Relaxed point defects in Zr2FeNiSb2 (R3m)

Each is one defect in a periodic cell, named by the atoms that it adds and removes. Nearby atoms may have rearranged, and its site needn't be the most stable one. Unless it was free, the lattice is the bulk crystal's, which may come from another functional.

One Zr vacancy (Fe8Ni8Sb16Zr15, charge +2, atomic moments summing to 2.2 μB), relaxed in r2SCAN:
47
Lattice="2.1602 -6.2361 6.9974 -6.4807 1.2472 6.9974 -2.1602 -8.7305 -6.9974" pbc="T T T"
Fe -2.149 -8.722 -4.458
Zr -2.143 -6.219 -3.591
Sb -2.168 -8.733 -1.854
Ni -4.32 -9.975 -0.932
Ni -2.163 -6.24 -0.933
Zr -2.159 -11.222 -0.056
Zr -4.319 -7.467 -0.057
Zr -0.014 -7.496 -0.04
Zr -2.166 -3.716 -0.012
Sb -2.165 -13.707 1.732
Sb -4.349 -9.991 1.684
Sb 0.011 -9.986 1.705
Sb -6.479 -6.25 1.724
Sb -2.14 -6.221 1.698
Sb -4.33 -2.488 1.745
Sb -0.017 -2.493 1.732
Fe -2.171 -3.728 2.546
Fe -2.173 -11.077 2.575
Fe -4.144 -7.578 2.617
Fe -0.072 -7.54 2.569
Fe -6.455 -3.755 2.556
Zr -4.34 -12.497 3.41
Zr -6.49 -8.764 3.396
Zr -4.325 -4.978 3.401
Zr -0.007 -4.98 3.409
Zr -2.175 -1.232 3.386
Sb -6.475 -11.241 5.161
Sb -2.159 -11.16 5.17
Sb -4.3 -7.514 5.2
Sb -0.065 -7.499 5.168
Sb -6.495 -3.736 5.167
Sb -2.178 -3.745 5.155
Sb -4.328 -0.012 5.166
Ni -4.302 -12.488 6.085
Ni -6.482 -8.743 6.066
Ni -2.161 -8.723 6.144
Ni -4.327 -4.987 6.089
Ni 0.004 -4.973 6.093
Ni -6.479 -1.24 6.088
Zr -4.305 -9.989 6.988
Zr -2.163 -6.232 6.997
Zr 2.152 -6.242 6.98
Zr -4.343 -2.504 6.984
Sb -4.338 -4.99 8.718
Fe -2.167 -6.216 9.545
Fe -4.334 -2.506 9.535
Zr -4.315 -7.472 10.409

One Zr vacancy (Fe8Ni8Sb16Zr15, charge -2, atomic moments summing to 2.1 μB), loosely relaxed in r2SCAN:
47
Lattice="2.1602 -6.2361 6.9974 -6.4807 1.2472 6.9974 -2.1602 -8.7305 -6.9974" pbc="T T T"
Fe -2.164 -8.744 -4.539
Zr -2.149 -6.212 -3.605
Sb -2.175 -8.738 -1.839
Ni -4.324 -9.975 -0.904
Ni -2.148 -6.245 -0.91
Zr -2.149 -11.236 -0.018
Zr -4.322 -7.482 0
Zr -2.156 -3.737 -0.008
Sb -2.165 -13.723 1.667
Sb -4.296 -9.99 1.748
Sb 0.011 -9.969 1.739
Sb -6.491 -6.259 1.673
Sb -2.155 -6.235 1.747
Sb -4.337 -2.498 1.738
Sb -0.007 -2.503 1.682
Fe -2.124 -11.227 2.528
Fe -4.304 -7.493 2.532
Fe 0.009 -7.48 2.516
Fe -6.48 -3.742 2.521
Fe -2.176 -3.742 2.525
Zr -4.306 -12.485 3.41
Zr -6.458 -8.781 3.393
Zr -2.129 -8.718 3.407
Zr -4.345 -5.002 3.378
Zr 0.002 -4.972 3.408
Zr -2.229 -1.255 3.424
Sb -2.153 -11.222 5.149
Sb -2.185 -3.745 5.141
Sb -6.484 -11.32 5.223
Sb -4.327 -7.493 5.151
Sb 0.061 -7.437 5.219
Sb -6.484 -3.753 5.151
Sb -4.4 0.044 5.232
Ni -4.24 -12.436 6.07
Ni -6.478 -8.736 6.085
Ni -2.151 -8.728 6.086
Ni -4.323 -4.996 6.088
Ni -0.086 -4.938 6.059
Ni -6.478 -1.336 6.071
Zr -4.325 -9.99 6.986
Zr -6.474 -6.237 7.002
Zr -2.157 -6.236 6.984
Zr -4.312 -2.49 6.987
Sb -4.318 -4.985 8.748
Fe -2.158 -6.242 9.533
Fe -4.297 -2.489 9.534
Zr -4.321 -7.476 10.42

One Zr vacancy (Fe8Ni8Sb16Zr15, charge +3, atomic moments summing to 0.9 μB), loosely relaxed in r2SCAN:
47
Lattice="2.1602 -6.2361 6.9974 -6.4807 1.2472 6.9974 -2.1602 -8.7305 -6.9974" pbc="T T T"
Fe -2.137 -8.719 -4.455
Zr -2.151 -6.239 -3.594
Sb -2.173 -8.731 -1.855
Ni -4.319 -9.977 -0.935
Ni -2.145 -6.245 -0.935
Zr -2.163 -11.223 -0.067
Zr -4.323 -7.474 -0.059
Zr -8.627 -7.474 -0.001
Zr -2.151 -3.726 -0.012
Sb -2.159 -13.705 1.731
Sb -4.336 -9.984 1.679
Sb 0.025 -10.034 1.678
Sb -6.458 -6.235 1.73
Sb -2.192 -6.193 1.682
Sb -4.322 -2.497 1.742
Sb -0.011 -2.486 1.729
Fe -6.457 -3.741 2.544
Fe -2.171 -11.078 2.581
Fe -4.208 -7.562 2.584
Fe -2.155 -3.724 2.553
Fe -0.239 -7.614 2.654
Zr -4.339 -12.501 3.397
Zr -6.504 -8.742 3.385
Zr -4.307 -4.989 3.423
Zr -0.011 -4.948 3.428
Zr -2.163 -1.233 3.386
Sb -6.456 -11.229 5.159
Sb -2.143 -11.163 5.166
Sb -4.264 -7.508 5.177
Sb -0.016 -7.484 5.234
Sb -6.498 -3.742 5.156
Sb -2.182 -3.743 5.163
Sb -4.324 -0.008 5.167
Ni -4.301 -12.483 6.08
Ni -6.474 -8.726 6.053
Ni -2.136 -8.714 6.138
Ni -4.342 -4.993 6.095
Ni 0.012 -4.961 6.094
Ni -6.462 -1.245 6.091
Zr -6.491 -6.257 6.93
Zr -4.281 -9.979 6.962
Zr -2.166 -6.23 7.005
Zr -4.341 -2.501 6.978
Sb -4.365 -4.997 8.712
Fe -4.356 -2.52 9.54
Fe -2.19 -6.22 9.552
Zr -4.293 -7.492 10.411

One Zr vacancy (Fe8Ni8Sb16Zr15, charge +1, atomic moments summing to 3.1 μB), loosely relaxed in r2SCAN:
47
Lattice="2.1602 -6.2361 6.9974 -6.4807 1.2472 6.9974 -2.1602 -8.7305 -6.9974" pbc="T T T"
Fe -2.137 -8.733 -4.464
Zr -2.148 -6.266 -3.603
Sb -2.168 -8.728 -1.846
Ni -4.317 -9.972 -0.927
Ni -2.166 -6.231 -0.923
Zr -4.328 -7.471 -0.063
Zr -2.157 -11.212 -0.038
Zr -2.178 -3.719 -0.007
Sb -2.155 -13.731 1.735
Sb -4.313 -10.01 1.713
Sb -0.004 -9.953 1.716
Sb -6.476 -6.243 1.723
Sb -2.149 -6.231 1.731
Sb -0.01 -2.507 1.731
Sb -4.337 -2.491 1.754
Fe -0.034 -7.495 2.523
Fe -6.478 -3.752 2.541
Fe -2.161 -3.724 2.538
Fe -2.131 -11.141 2.584
Fe -4.214 -7.557 2.572
Zr -4.339 -12.49 3.397
Zr -6.508 -8.763 3.402
Zr -4.3 -4.972 3.409
Zr -0.005 -4.986 3.41
Zr -2.157 -1.248 3.385
Sb -0.077 -7.514 5.144
Sb -6.485 -11.232 5.158
Sb -2.179 -11.148 5.187
Sb -4.299 -7.5 5.183
Sb -6.487 -3.745 5.161
Sb -2.163 -3.737 5.157
Sb -4.337 -0.016 5.157
Ni -4.316 -12.481 6.081
Ni -6.489 -8.735 6.075
Ni -2.171 -8.713 6.149
Ni -4.314 -4.976 6.092
Ni 0.007 -4.981 6.098
Ni -6.486 -1.246 6.089
Zr -4.32 -9.967 7.002
Zr 2.153 -6.25 6.979
Zr -6.484 -6.229 6.967
Zr -2.16 -6.234 6.994
Zr -4.331 -2.492 6.992
Sb -4.319 -4.981 8.725
Fe -2.16 -6.225 9.543
Fe -4.324 -2.499 9.526
Zr -4.354 -7.491 10.402

One Zr vacancy (Fe8Ni8Sb16Zr15, charge -3, atomic moments summing to 1.1 μB), loosely relaxed in r2SCAN:
47
Lattice="2.1602 -6.2361 6.9974 -6.4807 1.2472 6.9974 -2.1602 -8.7305 -6.9974" pbc="T T T"
Fe -2.157 -8.736 -4.454
Zr -2.16 -6.255 -3.618
Sb -2.169 -8.743 -1.823
Ni -4.325 -9.975 -0.9
Ni -2.146 -6.248 -0.903
Zr -2.154 -11.235 -0.01
Zr -4.32 -7.484 0.002
Zr -2.151 -3.734 -0.007
Sb -2.134 -13.742 1.673
Sb 0.011 -9.981 1.748
Sb -6.521 -6.279 1.671
Sb -4.333 -2.495 1.742
Sb -0.012 -2.458 1.681
Sb -4.31 -9.989 1.754
Sb -2.156 -6.232 1.75
Fe -2.135 -11.218 2.523
Fe -4.303 -7.49 2.529
Fe 0.009 -7.479 2.516
Fe -6.475 -3.75 2.517
Fe -2.176 -3.739 2.516
Zr -4.296 -12.489 3.403
Zr -6.491 -8.766 3.399
Zr -2.131 -8.72 3.402
Zr -4.354 -5.01 3.369
Zr 0 -4.954 3.4
Zr -2.189 -1.231 3.396
Sb -2.144 -11.225 5.147
Sb -4.328 -7.495 5.148
Sb -6.492 -3.757 5.145
Sb -2.191 -3.737 5.137
Sb -6.479 -11.314 5.216
Sb 0.06 -7.434 5.211
Sb -4.391 0.038 5.221
Ni -4.233 -12.434 6.064
Ni -6.47 -8.741 6.097
Ni -2.148 -8.726 6.084
Ni -4.327 -4.996 6.085
Ni -0.083 -4.937 6.059
Ni -6.478 -1.335 6.063
Zr -4.314 -9.995 6.99
Zr -6.474 -6.242 7.005
Zr -2.155 -6.232 6.987
Zr -4.325 -2.487 6.993
Sb -4.317 -4.984 8.747
Fe -2.161 -6.239 9.52
Fe -4.307 -2.497 9.525
Zr -4.321 -7.478 10.412

One Sb vacancy (Fe8Ni8Sb15Zr16, charge -1, atomic moments summing to 1.6 μB), relaxed in r2SCAN:
47
Lattice="2.1602 -6.2361 6.9974 -6.4807 1.2472 6.9974 -2.1602 -8.7305 -6.9974" pbc="T T T"
Zr -2.151 -8.726 -6.96
Fe -2.148 -8.721 -4.633
Zr -2.141 -6.284 -3.581
Ni -4.415 -10.029 -0.888
Ni -2.151 -6.139 -0.894
Zr -2.161 -11.117 -0.076
Zr -0.088 -7.55 -0.074
Zr -4.22 -7.54 -0.079
Zr -2.153 -3.717 0.011
Sb -2.176 -13.672 1.723
Sb -4.343 -9.973 1.748
Sb 0.011 -10.012 1.743
Sb -6.423 -6.255 1.724
Sb -2.159 -6.231 1.734
Sb -4.3 -2.484 1.769
Sb -0.001 -2.509 1.764
Fe -2.147 -11.218 2.51
Fe -4.3 -7.495 2.514
Fe 0.003 -7.498 2.5
Fe -6.463 -3.757 2.539
Fe -2.151 -3.722 2.544
Zr -4.325 -12.475 3.391
Zr -6.513 -8.72 3.435
Zr -2.159 -8.738 3.376
Zr -4.316 -4.996 3.402
Zr -0.004 -4.988 3.402
Zr -2.13 -1.202 3.425
Sb -2.149 -11.231 5.14
Sb -4.318 -7.492 5.148
Sb -0.001 -7.48 5.146
Sb -6.474 -11.237 5.164
Sb -6.485 -3.75 5.156
Sb -2.168 -3.739 5.157
Sb -4.327 -0.005 5.156
Ni -4.277 -12.486 6.082
Ni -6.383 -8.794 6.11
Ni -2.142 -8.723 6.092
Ni -4.333 -5.01 6.087
Ni -0.003 -4.964 6.082
Ni -6.482 -1.253 6.09
Zr -4.279 -9.992 7.003
Zr -2.154 -6.233 6.996
Zr -4.344 -2.515 7.006
Sb -4.346 -5.009 8.714
Fe -2.148 -6.233 9.523
Fe -4.323 -2.495 9.538
Zr -4.321 -7.494 10.39

One Sb vacancy (Fe8Ni8Sb15Zr16, charge -3, atomic moments summing to 1.6 μB), relaxed in r2SCAN:
47
Lattice="2.1602 -6.2361 6.9974 -6.4807 1.2472 6.9974 -2.1602 -8.7305 -6.9974" pbc="T T T"
Fe -2.147 -8.711 -4.661
Zr -2.142 -6.36 -3.56
Ni -4.447 -10.022 -0.868
Ni -2.143 -6.145 -0.872
Zr -2.183 -11.031 -0.125
Zr -4.212 -7.565 -0.09
Zr -0.074 -7.573 -0.061
Zr -2.15 -3.72 0.021
Sb -2.16 -13.65 1.679
Sb -6.425 -6.271 1.701
Sb -2.158 -6.241 1.739
Sb 0.021 -10.054 1.752
Sb -4.386 -9.976 1.756
Sb -4.266 -2.469 1.799
Sb -0.006 -2.482 1.751
Fe -2.161 -11.212 2.521
Fe -4.3 -7.496 2.525
Fe -0.001 -7.516 2.511
Fe -6.436 -3.767 2.544
Fe -2.138 -3.726 2.545
Zr -4.319 -12.477 3.383
Zr -2.165 -8.749 3.366
Zr -4.31 -5.013 3.401
Zr -0.008 -4.981 3.398
Zr -6.577 -8.672 3.478
Zr -2.054 -1.138 3.468
Sb -2.134 -11.239 5.136
Sb -0.011 -7.48 5.135
Sb -6.468 -11.208 5.167
Sb -4.317 -7.508 5.157
Sb -6.489 -3.768 5.152
Sb -2.184 -3.714 5.161
Sb -4.323 -0.018 5.152
Ni -4.269 -12.486 6.065
Ni -6.36 -8.791 6.138
Ni -2.128 -8.723 6.101
Ni -4.332 -5.021 6.09
Ni -0.012 -4.947 6.057
Ni -6.497 -1.261 6.073
Zr -4.239 -10.001 7.022
Zr -2.152 -6.226 6.995
Zr -4.384 -2.535 7.019
Sb -4.354 -5.017 8.727
Fe -2.144 -6.218 9.516
Fe -4.351 -2.505 9.544
Zr -4.324 -7.499 10.384
Zr -4.317 -4.982 13.952

One Sb vacancy (Fe8Ni8Sb15Zr16, charge -2, atomic moments summing to 2.4 μB), relaxed in r2SCAN:
47
Lattice="2.1602 -6.2361 6.9974 -6.4807 1.2472 6.9974 -2.1602 -8.7305 -6.9974" pbc="T T T"
Fe -2.146 -8.72 -4.654
Zr -2.137 -6.358 -3.554
Ni -4.421 -10.025 -0.865
Ni -2.148 -6.141 -0.869
Zr -2.17 -11.105 -0.066
Zr -0.088 -7.559 -0.056
Zr -4.212 -7.54 -0.071
Zr -2.15 -3.713 0.015
Sb -2.159 -13.682 1.698
Sb -6.436 -6.263 1.701
Sb -2.159 -6.228 1.745
Sb -0.001 -2.487 1.74
Sb -4.368 -9.967 1.769
Sb 0.016 -10.039 1.766
Sb -4.28 -2.474 1.783
Fe -2.159 -11.223 2.512
Fe -4.305 -7.488 2.523
Fe 0.001 -7.505 2.501
Fe -6.446 -3.763 2.54
Fe -2.141 -3.719 2.542
Zr -4.323 -12.48 3.381
Zr -2.16 -8.739 3.373
Zr -4.319 -5 3.4
Zr -0.003 -4.978 3.392
Zr -2.071 -1.168 3.445
Zr -6.576 -8.681 3.464
Sb -2.139 -11.235 5.141
Sb -0.007 -7.479 5.135
Sb -4.315 -0.011 5.147
Sb -6.471 -11.22 5.158
Sb -4.323 -7.496 5.155
Sb -6.492 -3.76 5.155
Sb -2.175 -3.726 5.155
Ni -4.27 -12.484 6.065
Ni -6.379 -8.799 6.139
Ni -2.138 -8.721 6.095
Ni -4.335 -5.013 6.089
Ni -0.01 -4.958 6.064
Ni -6.484 -1.259 6.071
Zr -4.265 -9.993 7.013
Zr -2.154 -6.228 6.993
Zr -4.354 -2.521 7.007
Sb -4.35 -5.012 8.719
Fe -2.146 -6.225 9.515
Fe -4.34 -2.498 9.534
Zr -4.319 -7.496 10.384
Zr -4.313 -4.984 13.953

One Sb vacancy (Fe8Ni8Sb15Zr16, charge -4, atomic moments summing to 0.8 μB), relaxed in r2SCAN:
47
Lattice="2.1602 -6.2361 6.9974 -6.4807 1.2472 6.9974 -2.1602 -8.7305 -6.9974" pbc="T T T"
Fe -2.143 -8.711 -4.663
Zr -2.139 -6.366 -3.543
Ni -4.446 -10.039 -0.871
Ni -2.146 -6.122 -0.877
Zr -2.18 -11.046 -0.123
Zr -4.154 -7.577 -0.141
Zr -0.138 -7.594 -0.115
Zr -2.15 -3.683 0.03
Sb -2.158 -13.65 1.686
Sb 0.022 -10.056 1.749
Sb -4.391 -9.965 1.748
Sb -6.407 -6.282 1.695
Sb -2.162 -6.223 1.725
Sb -4.265 -2.466 1.81
Sb 0 -2.481 1.757
Fe -2.17 -11.211 2.526
Fe -4.294 -7.494 2.538
Fe -0.012 -7.514 2.519
Fe -6.428 -3.765 2.547
Fe -2.133 -3.717 2.556
Zr -4.322 -12.474 3.378
Zr -2.168 -8.742 3.36
Zr -4.313 -5.021 3.41
Zr -0.01 -4.985 3.4
Zr -6.582 -8.667 3.494
Zr -2.042 -1.138 3.48
Sb -2.125 -11.229 5.14
Sb -0.013 -7.475 5.134
Sb -6.461 -11.213 5.168
Sb -4.323 -7.515 5.166
Sb -6.503 -3.76 5.161
Sb -2.188 -3.719 5.165
Sb -4.321 -0.018 5.152
Ni -4.257 -12.488 6.059
Ni -6.359 -8.812 6.139
Ni -2.129 -8.712 6.104
Ni -4.345 -5.028 6.088
Ni -0.01 -4.953 6.061
Ni -6.49 -1.25 6.077
Zr -4.223 -10.014 7.032
Zr -2.155 -6.222 6.999
Zr -4.385 -2.542 7.021
Sb -4.374 -5.029 8.716
Fe -2.151 -6.215 9.511
Fe -4.353 -2.509 9.544
Zr -4.331 -7.494 10.384
Zr -4.309 -4.977 13.949

One interstitial Zr atom (Fe8Ni8Sb16Zr17, charge +2), loosely relaxed in r2SCAN:
49
Lattice="2.1602 -6.2361 6.9974 -6.4807 1.2472 6.9974 -2.1602 -8.7305 -6.9974" pbc="T T T"
Fe -2.205 -8.706 -4.495
Zr -2.164 -6.263 -3.609
Sb -2.177 -8.736 -1.802
Ni -4.326 -9.984 -0.936
Ni -2.122 -6.253 -0.893
Zr -2.159 -11.22 0.003
Zr -4.306 -7.456 -0.006
Zr -0.019 -7.492 0.011
Zr -2.136 -3.742 -0.007
Zr 0.004 -0.032 0.013
Sb -4.347 -9.979 1.604
Sb -2.151 -13.713 1.724
Sb -6.471 -6.261 1.736
Sb -2.179 -6.202 1.721
Sb -0.013 -2.517 1.731
Sb -0.015 -9.995 1.756
Sb -4.283 -2.462 1.757
Fe -2.186 -11.209 2.549
Fe -4.302 -7.5 2.543
Fe 0.001 -7.487 2.511
Fe -6.469 -3.742 2.527
Fe -2.157 -3.734 2.522
Zr -4.343 -12.627 3.348
Zr -6.632 -8.674 3.365
Zr -2.053 -8.615 3.357
Zr -4.318 -4.962 3.375
Zr -0.036 -5 3.372
Zr -2.147 -1.238 3.398
Zr -4.314 -9.987 4.354
Sb -2.167 -3.734 5.149
Sb -6.596 -11.32 5.183
Sb -2.053 -11.27 5.173
Sb 0.007 -7.465 5.17
Sb -4.317 -7.347 5.188
Sb -6.495 -3.746 5.158
Sb -4.327 -0.031 5.173
Ni -4.312 -12.469 6.087
Ni -6.433 -8.769 6.107
Ni -2.143 -8.719 6.1
Ni -4.328 -4.959 6.087
Ni -0.031 -4.998 6.099
Ni -6.476 -1.256 6.085
Zr -2.151 -6.213 7.007
Zr -4.353 -2.519 6.982
Zr -4.279 -9.978 7.169
Sb -4.354 -4.999 8.717
Fe -2.16 -6.229 9.523
Fe -4.304 -2.511 9.535
Zr -4.324 -7.479 10.392

One interstitial Zr atom (Fe8Ni8Sb16Zr17, charge +1, atomic moments summing to 0.8 μB), relaxed in r2SCAN:
49
Lattice="2.1602 -6.2361 6.9974 -6.4807 1.2472 6.9974 -2.1602 -8.7305 -6.9974" pbc="T T T"
Fe -2.177 -8.726 -4.494
Zr -2.148 -6.261 -3.62
Sb -2.185 -8.729 -1.813
Ni -4.319 -9.982 -0.942
Ni -2.133 -6.252 -0.891
Zr -2.163 -11.233 0
Zr -4.317 -7.48 0.002
Zr -0.009 -7.476 0.013
Zr -2.15 -3.733 -0.002
Sb -4.33 -9.986 1.627
Sb -2.142 -13.732 1.72
Sb -0.006 -9.99 1.745
Sb -6.468 -6.246 1.736
Sb -2.18 -6.208 1.728
Sb -0.021 -2.518 1.729
Sb -4.297 -2.48 1.751
Fe -2.152 -11.233 2.533
Fe -4.316 -7.483 2.538
Fe 0.019 -7.467 2.506
Fe -2.157 -3.737 2.52
Fe -6.468 -3.74 2.59
Zr -4.313 -12.617 3.339
Zr -2.05 -8.651 3.338
Zr -6.617 -8.67 3.357
Zr -4.323 -4.961 3.392
Zr -0.03 -5 3.378
Zr -2.158 -1.244 3.386
Zr -4.327 -9.982 4.367
Sb -2.17 -3.739 5.149
Sb -6.597 -11.303 5.181
Sb -2.05 -11.287 5.172
Sb 0.003 -7.474 5.165
Sb -4.338 -7.351 5.187
Sb -6.492 -3.74 5.176
Sb -4.322 -0.022 5.166
Ni -4.311 -12.474 6.087
Ni -6.48 -8.739 6.096
Ni -2.154 -8.727 6.087
Ni -0.032 -5.009 6.095
Ni -4.321 -4.945 6.099
Ni -6.479 -1.25 6.089
Zr -2.16 -6.229 7.003
Zr -4.337 -2.495 6.987
Zr -6.474 1.223 7
Zr -4.315 -9.971 7.182
Sb -4.339 -4.985 8.725
Fe -2.154 -6.259 9.508
Fe -4.321 -2.488 9.53
Zr -4.32 -7.477 10.391

One interstitial Fe atom (Fe9Ni8Sb16Zr16, charge +2, atomic moments summing to 4.4 μB), loosely relaxed in r2SCAN:
49
Lattice="2.1602 -6.2361 6.9974 -6.4807 1.2472 6.9974 -2.1602 -8.7305 -6.9974" pbc="T T T"
Fe -2.152 -8.735 -4.48
Zr -2.159 -6.249 -3.604
Sb -2.171 -8.733 -1.871
Ni -4.293 -9.972 -0.89
Ni -2.161 -6.254 -0.898
Zr -2.151 -11.342 -0.051
Zr -4.417 -7.43 -0.047
Zr -2.159 -3.731 -0.004
Fe -2.186 -8.74 0.83
Sb -4.366 -10.01 1.744
Sb 0.033 -10.002 1.737
Sb -6.502 -6.228 1.748
Sb -2.166 -6.19 1.742
Sb -4.322 -2.493 1.746
Sb -0.008 -2.497 1.733
Sb -2.161 -13.751 1.754
Fe -2.151 -11.203 2.501
Fe -4.3 -7.497 2.503
Fe -0.021 -7.497 2.485
Fe -6.469 -3.746 2.53
Fe -2.158 -3.724 2.526
Zr -4.338 -12.49 3.395
Zr -6.507 -8.739 3.387
Zr -4.327 -4.961 3.392
Zr 0.004 -4.983 3.385
Zr -2.165 -1.257 3.397
Zr -2.163 -8.732 3.508
Sb -6.486 -11.229 5.137
Sb -6.494 -3.73 5.144
Sb -2.164 -3.747 5.144
Sb -4.335 -0.015 5.15
Sb -2.17 -11.236 5.155
Sb -4.338 -7.479 5.154
Sb 0.012 -7.485 5.153
Ni -4.354 -12.452 6.076
Ni -6.498 -8.72 6.099
Ni -2.158 -8.733 6.121
Ni -4.287 -4.973 6.075
Ni 0.004 -5.031 6.076
Ni -6.478 -1.249 6.085
Zr -6.392 -6.178 6.946
Zr -4.316 -9.977 6.991
Zr -2.155 -6.241 6.997
Zr -4.33 -2.498 6.982
Zr -6.48 1.243 6.991
Sb -4.306 -4.987 8.741
Fe -2.157 -6.234 9.526
Fe -4.334 -2.504 9.518
Zr -4.313 -7.487 10.385

One interstitial Fe atom (Fe9Ni8Sb16Zr16, charge -4), relaxed in r2SCAN:
49
Lattice="2.1602 -6.2361 6.9974 -6.4807 1.2472 6.9974 -2.1602 -8.7305 -6.9974" pbc="T T T"
Fe -2.163 -8.727 -4.534
Zr -2.165 -6.238 -3.616
Sb -2.162 -8.728 -1.861
Ni -4.386 -10.02 -0.985
Ni -2.157 -6.167 -0.981
Zr -2.169 -11.139 -0.036
Zr -4.251 -7.532 -0.024
Zr -0.065 -7.526 -0.039
Zr -2.155 -3.734 -0.003
Fe -2.179 -8.715 1.186
Sb -2.163 -13.697 1.711
Sb -4.352 -9.991 1.72
Sb 0.01 -10.004 1.705
Sb -6.471 -6.261 1.718
Sb -2.161 -6.214 1.714
Sb -0.004 -2.486 1.722
Sb -4.319 -2.488 1.765
Fe -2.172 -11.226 2.534
Fe -6.449 -3.761 2.524
Fe -2.14 -3.72 2.536
Fe -4.317 -7.487 2.552
Fe -0.001 -7.488 2.552
Zr -4.331 -12.477 3.374
Zr -6.487 -8.741 3.391
Zr -4.317 -5.001 3.378
Zr -0.018 -4.989 3.385
Zr -2.148 -1.228 3.385
Zr -2.165 -8.743 3.553
Sb -6.474 -11.252 5.136
Sb -6.484 -3.725 5.134
Sb -2.189 -3.745 5.14
Sb -4.342 -0.014 5.118
Sb -2.165 -11.253 5.155
Sb -4.333 -7.485 5.156
Sb 0.014 -7.465 5.167
Ni -6.414 -8.779 6.024
Ni -4.319 -12.494 6.066
Ni -4.32 -5.002 6.076
Ni -0.001 -4.977 6.072
Ni -6.476 -1.234 6.067
Ni -2.147 -8.716 6.172
Zr -4.302 -9.99 6.991
Zr -2.16 -6.232 6.994
Zr -4.331 -2.501 6.989
Sb -4.353 -5.004 8.718
Fe -2.166 -6.224 9.488
Fe -4.349 -2.517 9.517
Zr -4.35 -7.493 10.366
Zr -4.31 -4.981 13.968

One interstitial Fe atom (Fe9Ni8Sb16Zr16, charge +1, atomic moments summing to 3.3 μB), relaxed in r2SCAN:
49
Lattice="2.1602 -6.2361 6.9974 -6.4807 1.2472 6.9974 -2.1602 -8.7305 -6.9974" pbc="T T T"
Fe -2.157 -8.732 -4.486
Zr -2.167 -6.236 -3.61
Sb -2.166 -8.728 -1.878
Ni -4.307 -9.973 -0.898
Ni -2.151 -6.251 -0.903
Zr -2.159 -11.317 -0.034
Zr -4.402 -7.442 -0.034
Zr -2.159 -3.74 0.003
Fe -2.193 -8.756 0.786
Sb 0.023 -9.994 1.742
Sb -2.163 -6.211 1.744
Sb -4.323 -2.496 1.747
Sb -0.007 -2.496 1.736
Sb -2.166 -13.738 1.752
Sb -4.36 -10.002 1.754
Sb -6.497 -6.229 1.75
Fe -2.154 -11.206 2.513
Fe -4.3 -7.494 2.512
Fe -0.015 -7.494 2.483
Fe -6.466 -3.749 2.528
Fe -2.156 -3.726 2.526
Zr -4.327 -12.481 3.399
Zr -6.498 -8.733 3.387
Zr -4.318 -4.989 3.389
Zr -0.008 -4.988 3.382
Zr -2.168 -1.252 3.391
Zr -2.171 -8.739 3.492
Sb -6.493 -11.225 5.143
Sb 0.006 -7.49 5.15
Sb -6.487 -3.732 5.142
Sb -2.163 -3.744 5.145
Sb -4.339 -0.011 5.149
Sb -2.168 -11.237 5.157
Sb -4.332 -7.483 5.151
Ni -4.356 -12.453 6.078
Ni -6.489 -8.711 6.096
Ni -2.157 -8.737 6.118
Ni -4.286 -4.974 6.078
Ni 0.001 -5.035 6.074
Ni -6.479 -1.25 6.085
Zr -4.316 -9.978 6.996
Zr -6.387 -6.177 6.951
Zr -2.154 -6.243 6.998
Zr -4.327 -2.495 6.988
Sb -4.307 -4.984 8.748
Fe -2.159 -6.234 9.525
Fe -4.332 -2.501 9.518
Zr -4.325 -7.488 10.382
Zr -4.32 -4.989 13.992

One interstitial Fe atom (Fe9Ni8Sb16Zr16, charge -1, atomic moments summing to 3.4 μB), relaxed in r2SCAN:
49
Lattice="2.1602 -6.2361 6.9974 -6.4807 1.2472 6.9974 -2.1602 -8.7305 -6.9974" pbc="T T T"
Fe -2.178 -8.718 -4.488
Zr -2.169 -6.246 -3.594
Sb -2.169 -8.734 -1.828
Ni -4.32 -9.981 -0.941
Ni -2.137 -6.254 -0.892
Zr -2.162 -11.232 -0.026
Zr -4.314 -7.484 -0.013
Zr -2.16 -3.751 -0.005
Sb -2.168 -13.724 1.725
Sb -4.319 -9.979 1.712
Sb 0.002 -9.989 1.75
Sb -6.481 -6.236 1.743
Sb -2.158 -6.224 1.737
Sb -0.021 -2.501 1.729
Sb -4.32 -2.503 1.752
Fe -2.151 -11.226 2.528
Fe -4.313 -7.479 2.532
Fe 0.027 -7.475 2.512
Fe -2.159 -3.739 2.515
Fe -6.471 -3.738 2.584
Zr -4.324 -12.526 3.379
Zr -6.537 -8.712 3.378
Zr -2.121 -8.699 3.373
Zr -4.325 -4.989 3.406
Zr -0.008 -4.988 3.398
Zr -2.165 -1.241 3.387
Fe -4.316 -9.979 4.342
Sb -2.176 -3.741 5.149
Sb -6.493 -11.237 5.158
Sb -2.149 -11.233 5.16
Sb -4.332 -7.474 5.164
Sb -0.005 -7.482 5.157
Sb -6.488 -3.743 5.171
Sb -4.331 -0.009 5.157
Ni -4.315 -12.476 6.09
Ni -6.476 -8.737 6.096
Ni -2.16 -8.731 6.094
Ni -4.316 -4.954 6.102
Ni -0.025 -5 6.09
Ni -6.485 -1.245 6.089
Zr -6.481 -13.713 6.993
Zr -6.465 -6.24 7.003
Zr -2.176 -6.235 7
Zr -4.319 -2.47 6.992
Zr -4.32 -9.983 7.065
Sb -4.332 -4.986 8.733
Fe -2.164 -6.265 9.511
Fe -4.321 -2.485 9.524
Zr -4.32 -7.485 10.391
